Relaxed structures from a DFT study of CH3C adsorbed on Pt(111)

They can include metastable forms and reference structures, such as a clean host or a free molecule. Learned potentials proposed many of the starting structures, and made any amorphous part.

A slab (C2H3Pt76), relaxed in rev-vdW-DF2 with the first 38 atoms held:
81
Lattice="12.1874 0 0 -6.0937 10.5546 0 0 0 22.5" pbc="T T F"
Pt 0 0 6
Pt 4.811 0.555 6
Pt 9.622 1.111 6
Pt 2.245 1.667 6
Pt 7.056 2.222 6
Pt -0.321 2.777 6
Pt 4.49 3.333 6
Pt 9.301 3.889 6
Pt 1.924 4.444 6
Pt 6.735 5 6
Pt -0.641 5.555 6
Pt 4.169 6.111 6
Pt -3.207 6.666 6
Pt 1.604 7.222 6
Pt 6.414 7.777 6
Pt -0.962 8.333 6
Pt 3.849 8.888 6
Pt -3.528 9.444 6
Pt 1.283 9.999 6
Pt 3.207 0.37 8.283
Pt 8.018 0.926 8.283
Pt 0.641 1.481 8.283
Pt 5.452 2.037 8.283
Pt 10.263 2.592 8.283
Pt 2.886 3.148 8.283
Pt 7.697 3.703 8.283
Pt 0.321 4.259 8.283
Pt 5.132 4.814 8.283
Pt -2.245 5.37 8.283
Pt 2.566 5.925 8.283
Pt 7.377 6.481 8.283
Pt 0 7.036 8.283
Pt 4.811 7.592 8.283
Pt -2.566 8.147 8.283
Pt 2.245 8.703 8.283
Pt -5.132 9.258 8.283
Pt -0.321 9.814 8.283
Pt 4.49 10.369 8.283
Pt 6.412 0.736 10.538
Pt 11.229 1.299 10.54
Pt 8.646 2.406 10.54
Pt -1.283 4.068 10.539
Pt 8.327 5.181 10.535
Pt 5.774 6.3 10.539
Pt -1.592 6.838 10.535
Pt 3.213 7.401 10.54
Pt -4.162 7.973 10.537
Pt 0.651 8.499 10.54
Pt 5.465 9.086 10.541
Pt -1.916 9.624 10.539
Pt 2.888 10.182 10.535
Pt 1.623 0.214 10.567
Pt 3.848 1.856 10.576
Pt 1.294 2.961 10.574
Pt 6.064 3.514 10.567
Pt 3.528 4.62 10.575
Pt 0.983 5.709 10.566
Pt 0.013 0.016 12.838
Pt 4.851 0.514 12.834
Pt 9.619 1.112 12.828
Pt 7.056 2.225 12.838
Pt -0.367 2.781 12.833
Pt 9.293 3.902 12.83
Pt 6.742 5.007 12.836
Pt -0.637 5.558 12.838
Pt 4.2 6.167 12.833
Pt -3.199 6.67 12.821
Pt 1.615 7.224 12.839
Pt 6.434 7.793 12.83
Pt -0.951 8.321 12.833
Pt 3.855 8.91 12.829
Pt -3.514 9.45 12.835
Pt 1.299 10 12.831
Pt 2.24 1.638 12.976
Pt 4.536 3.345 12.976
Pt 1.907 4.483 12.974
C 2.894 3.158 14.111
C 2.892 3.157 15.6
H 3.503 2.324 15.982
H 1.864 3.043 15.979
H 3.306 4.104 15.983

A slab (C2H3Pt76), relaxed in rev-vdW-DF2 with the first 38 atoms held:
81
Lattice="12.1874 0 0 -6.0937 10.5546 0 0 0 22.5" pbc="T T F"
Pt 0 0 6
Pt 4.811 0.555 6
Pt 9.622 1.111 6
Pt 2.245 1.667 6
Pt 7.056 2.222 6
Pt -0.321 2.777 6
Pt 4.49 3.333 6
Pt 9.301 3.889 6
Pt 1.924 4.444 6
Pt 6.735 5 6
Pt -0.641 5.555 6
Pt 4.169 6.111 6
Pt -3.207 6.666 6
Pt 1.604 7.222 6
Pt 6.414 7.777 6
Pt -0.962 8.333 6
Pt 3.849 8.888 6
Pt -3.528 9.444 6
Pt 1.283 9.999 6
Pt 3.207 0.37 8.283
Pt 8.018 0.926 8.283
Pt 0.641 1.481 8.283
Pt 5.452 2.037 8.283
Pt 10.263 2.592 8.283
Pt 2.886 3.148 8.283
Pt 7.697 3.703 8.283
Pt 0.321 4.259 8.283
Pt 5.132 4.814 8.283
Pt -2.245 5.37 8.283
Pt 2.566 5.925 8.283
Pt 7.377 6.481 8.283
Pt 0 7.036 8.283
Pt 4.811 7.592 8.283
Pt -2.566 8.147 8.283
Pt 2.245 8.703 8.283
Pt -5.132 9.258 8.283
Pt -0.321 9.814 8.283
Pt 4.49 10.369 8.283
Pt 1.604 0.182 10.532
Pt 3.857 1.846 10.538
Pt 1.281 2.958 10.539
Pt 6.099 3.513 10.532
Pt -1.283 4.07 10.542
Pt 3.532 4.632 10.54
Pt 8.343 5.179 10.54
Pt 0.966 5.742 10.532
Pt 5.773 6.296 10.542
Pt -1.598 6.855 10.542
Pt -4.174 7.961 10.54
Pt -1.919 9.627 10.541
Pt 6.429 0.727 10.564
Pt 11.213 1.29 10.563
Pt 8.668 2.392 10.563
Pt 3.214 7.42 10.564
Pt 0.653 8.529 10.564
Pt 5.44 9.073 10.564
Pt 2.889 10.183 10.565
Pt 0.058 0.01 12.828
Pt 4.818 0.566 12.844
Pt 2.258 1.68 12.83
Pt 7.033 2.272 12.83
Pt -0.312 2.784 12.84
Pt 4.49 3.339 12.834
Pt 9.302 3.904 12.841
Pt 1.937 4.44 12.83
Pt 6.739 5.019 12.833
Pt -0.642 5.556 12.83
Pt 4.176 6.114 12.842
Pt -3.201 6.675 12.828
Pt 1.592 7.183 12.828
Pt 6.427 7.784 12.844
Pt -0.958 8.338 12.842
Pt -3.509 9.447 12.834
Pt 9.642 1.153 12.962
Pt 3.876 8.87 12.964
Pt 1.26 10.001 12.964
C 2.897 10.195 14.106
C 2.896 10.196 15.595
H 8.376 0.474 15.974
H 2.482 9.249 15.976
H 3.923 10.312 15.975
